Relaxed structures from a DFT study of the MnP-type NiSi(010) / 3.5 O atoms per nm² / MnP-type NiSi(010) junction

They can include metastable forms and reference structures, such as a clean host or a free molecule. Learned potentials proposed many of the starting structures, and made any amorphous part.

One of the parted halves (28 Ni and 28 Si atoms), relaxed in r2SCAN with the first 24 atoms held:
56
Lattice="7.5598 0 0 0.6486 7.5319 0 0 0 36" pbc="T T F"
Si 1.579 0.156 6.5
Si 6.043 0.783 6.5
Ni 2.607 2.285 6.5
Ni 0.377 3.708 6.5
Si 5.684 3.922 6.5
Si 2.587 4.549 6.5
Ni 6.711 6.051 6.5
Ni 4.482 7.474 6.5
Ni 0 0 8.172
Si 4.124 1.502 8.172
Si 1.027 2.13 8.172
Ni 6.333 2.343 8.172
Ni 4.104 3.766 8.172
Si 0.668 5.268 8.172
Si 5.132 5.896 8.172
Ni 2.878 6.109 8.172
Si 1.579 0.156 9.844
Si 6.043 0.783 9.844
Ni 2.607 2.285 9.844
Ni 0.377 3.708 9.844
Si 5.684 3.922 9.844
Si 2.587 4.549 9.844
Ni 6.711 6.051 9.844
Ni 4.482 7.474 9.844
Ni 7.557 0.006 11.514
Si 4.134 1.507 11.502
Si 1.021 2.12 11.502
Ni 6.327 2.348 11.513
Ni 4.102 3.772 11.513
Si 0.678 5.273 11.502
Si 5.126 5.887 11.502
Ni 2.872 6.114 11.513
Ni 2.61 2.284 13.149
Ni 0.38 3.704 13.149
Ni 4.485 7.47 13.15
Si 1.586 0.16 13.19
Si 6.037 0.778 13.189
Si 5.69 3.927 13.189
Si 2.581 4.544 13.188
Ni 6.714 6.05 13.151
Ni 0.014 0.003 14.842
Si 4.117 1.513 14.845
Si 1.019 2.139 14.845
Ni 6.329 2.331 14.839
Ni 4.118 3.77 14.841
Si 0.661 5.277 14.846
Si 5.122 5.903 14.846
Ni 2.872 6.097 14.841
Ni 2.625 2.262 16.374
Ni 0.399 3.689 16.375
Ni 6.727 6.027 16.374
Ni 4.504 7.456 16.373
Si 1.629 0.225 16.455
Si 5.971 0.74 16.454
Si 5.732 3.989 16.456
Si 2.515 4.506 16.456

One of the parted halves (27 Ni, 2 O and 27 Si atoms), relaxed in r2SCAN with the first 24 atoms held:
56
Lattice="7.5598 0 0 0.6486 7.5319 0 0 0 36" pbc="T T F"
Si 4.068 1.442 24.905
Si 0.972 2.069 24.905
Ni 6.278 2.283 24.905
Ni 4.049 3.706 24.905
Si 0.613 5.208 24.905
Si 5.076 5.835 24.905
Ni 2.823 6.049 24.905
Ni 8.153 7.472 24.905
Si 1.524 0.095 26.577
Si 5.988 0.723 26.577
Ni 2.551 2.225 26.577
Ni 0.322 3.648 26.577
Si 5.628 3.861 26.577
Si 2.532 4.489 26.577
Ni 6.656 5.991 26.577
Ni 4.426 7.414 26.577
Si 4.068 1.442 28.249
Si 0.972 2.069 28.249
Ni 6.278 2.283 28.249
Ni 4.049 3.706 28.249
Si 0.613 5.208 28.249
Si 5.076 5.835 28.249
Ni 2.823 6.049 28.249
Ni 8.153 7.472 28.249
O 0.85 3.899 17.128
Ni 2.239 0.788 17.971
Si 0.859 2.486 18.068
Si 0.979 5.279 18.09
Ni 7.494 0.007 18.324
Si 4.184 1.713 18.48
O 2.617 5.144 18.512
Ni 6.271 2.307 18.647
Ni 6.797 5.888 19.831
Si 5.938 0.567 19.908
Si 5.677 3.922 19.934
Si 1.472 0.08 19.97
Ni 2.506 2.221 19.984
Ni 0.381 3.628 20.039
Si 2.555 4.44 20.004
Ni 4.388 7.473 20.035
Si 5.127 5.861 21.465
Si 4.081 1.487 21.582
Si 0.939 2.02 21.6
Ni 6.255 2.268 21.592
Ni 4.074 3.741 21.556
Si 0.631 5.228 21.583
Ni 2.842 6.058 21.607
Ni 8.127 7.459 21.637
Ni 2.558 2.224 23.24
Ni 0.332 3.647 23.23
Si 5.633 3.871 23.232
Si 2.538 4.49 23.247
Ni 6.648 5.983 23.238
Ni 4.44 7.408 23.222
Si 1.537 0.099 23.26
Si 5.974 0.718 23.252

One of the parted halves (28 Ni, 1 O and 28 Si atoms), relaxed in r2SCAN with the first 24 atoms held:
57
Lattice="7.5598 0 0 0.6486 7.5319 0 0 0 36" pbc="T T F"
Si 1.579 0.156 6.5
Si 6.043 0.783 6.5
Ni 2.607 2.285 6.5
Ni 0.377 3.708 6.5
Si 5.684 3.922 6.5
Si 2.587 4.549 6.5
Ni 6.711 6.051 6.5
Ni 4.482 7.474 6.5
Ni 0 0 8.172
Si 4.124 1.502 8.172
Si 1.027 2.13 8.172
Ni 6.333 2.343 8.172
Ni 4.104 3.766 8.172
Si 0.668 5.268 8.172
Si 5.132 5.896 8.172
Ni 2.878 6.109 8.172
Si 1.579 0.156 9.844
Si 6.043 0.783 9.844
Ni 2.607 2.285 9.844
Ni 0.377 3.708 9.844
Si 5.684 3.922 9.844
Si 2.587 4.549 9.844
Ni 6.711 6.051 9.844
Ni 4.482 7.474 9.844
Ni 0.001 0.009 11.53
Si 4.129 1.501 11.507
Si 1.022 2.133 11.501
Ni 6.324 2.351 11.502
Ni 4.101 3.772 11.525
Si 0.681 5.277 11.502
Si 5.123 5.886 11.497
Ni 2.881 6.111 11.499
Si 1.633 0.157 13.147
Ni 2.615 2.297 13.147
Ni 0.384 3.711 13.146
Ni 6.69 6.04 13.138
Si 6.009 0.79 13.167
Si 5.698 3.915 13.196
Si 2.581 4.587 13.217
Ni 4.492 7.46 13.188
Ni 0.653 7.527 14.663
Si 4.148 1.507 14.848
Si 1.019 2.117 14.8
Ni 4.097 3.766 14.804
Si 0.656 5.29 14.824
Ni 6.33 2.273 14.882
Si 5.066 5.886 14.856
Ni 2.826 6.151 14.973
Ni 2.646 2.263 16.313
Ni 0.381 3.672 16.311
Ni 6.667 5.936 16.324
Si 5.695 3.899 16.443
Ni 4.584 7.503 16.425
Si 1.521 0.322 16.523
Si 6.292 0.631 16.537
Si 2.487 4.481 16.473
O 0.131 0.408 17.508

One of the parted halves (27 Ni, 1 O and 27 Si atoms), relaxed in r2SCAN with the first 24 atoms held:
55
Lattice="7.5598 0 0 0.6486 7.5319 0 0 0 36" pbc="T T F"
Si 4.068 1.442 24.905
Si 0.972 2.069 24.905
Ni 6.278 2.283 24.905
Ni 4.049 3.706 24.905
Si 0.613 5.208 24.905
Si 5.076 5.835 24.905
Ni 2.823 6.049 24.905
Ni 8.153 7.472 24.905
Si 1.524 0.095 26.577
Si 5.988 0.723 26.577
Ni 2.551 2.225 26.577
Ni 0.322 3.648 26.577
Si 5.628 3.861 26.577
Si 2.532 4.489 26.577
Ni 6.656 5.991 26.577
Ni 4.426 7.414 26.577
Si 4.068 1.442 28.249
Si 0.972 2.069 28.249
Ni 6.278 2.283 28.249
Ni 4.049 3.706 28.249
Si 0.613 5.208 28.249
Si 5.076 5.835 28.249
Ni 2.823 6.049 28.249
Ni 8.153 7.472 28.249
O 1.026 3.997 17.207
Ni 2.27 0.824 17.987
Si 0.919 2.539 18.084
Si 0.961 5.263 18.324
Ni 0.646 7.502 18.367
Si 4.223 1.691 18.466
Ni 6.313 2.308 18.621
Si 1.544 0.024 19.943
Si 5.965 0.574 19.888
Si 5.626 3.914 19.899
Ni 6.736 5.89 19.861
Ni 2.535 2.278 19.964
Si 2.516 4.519 19.961
Ni 4.433 7.451 20.027
Ni 0.337 3.641 20.056
Si 5.118 5.838 21.5
Si 4.082 1.484 21.575
Si 0.958 2.043 21.579
Ni 6.257 2.264 21.574
Ni 4.057 3.735 21.567
Si 0.618 5.229 21.611
Ni 2.842 6.063 21.611
Ni 8.158 7.473 21.606
Si 5.984 0.722 23.238
Ni 2.561 2.223 23.241
Si 5.631 3.859 23.229
Si 2.53 4.488 23.246
Ni 6.651 5.988 23.242
Ni 4.44 7.41 23.22
Si 1.538 0.106 23.256
Ni 0.325 3.641 23.25
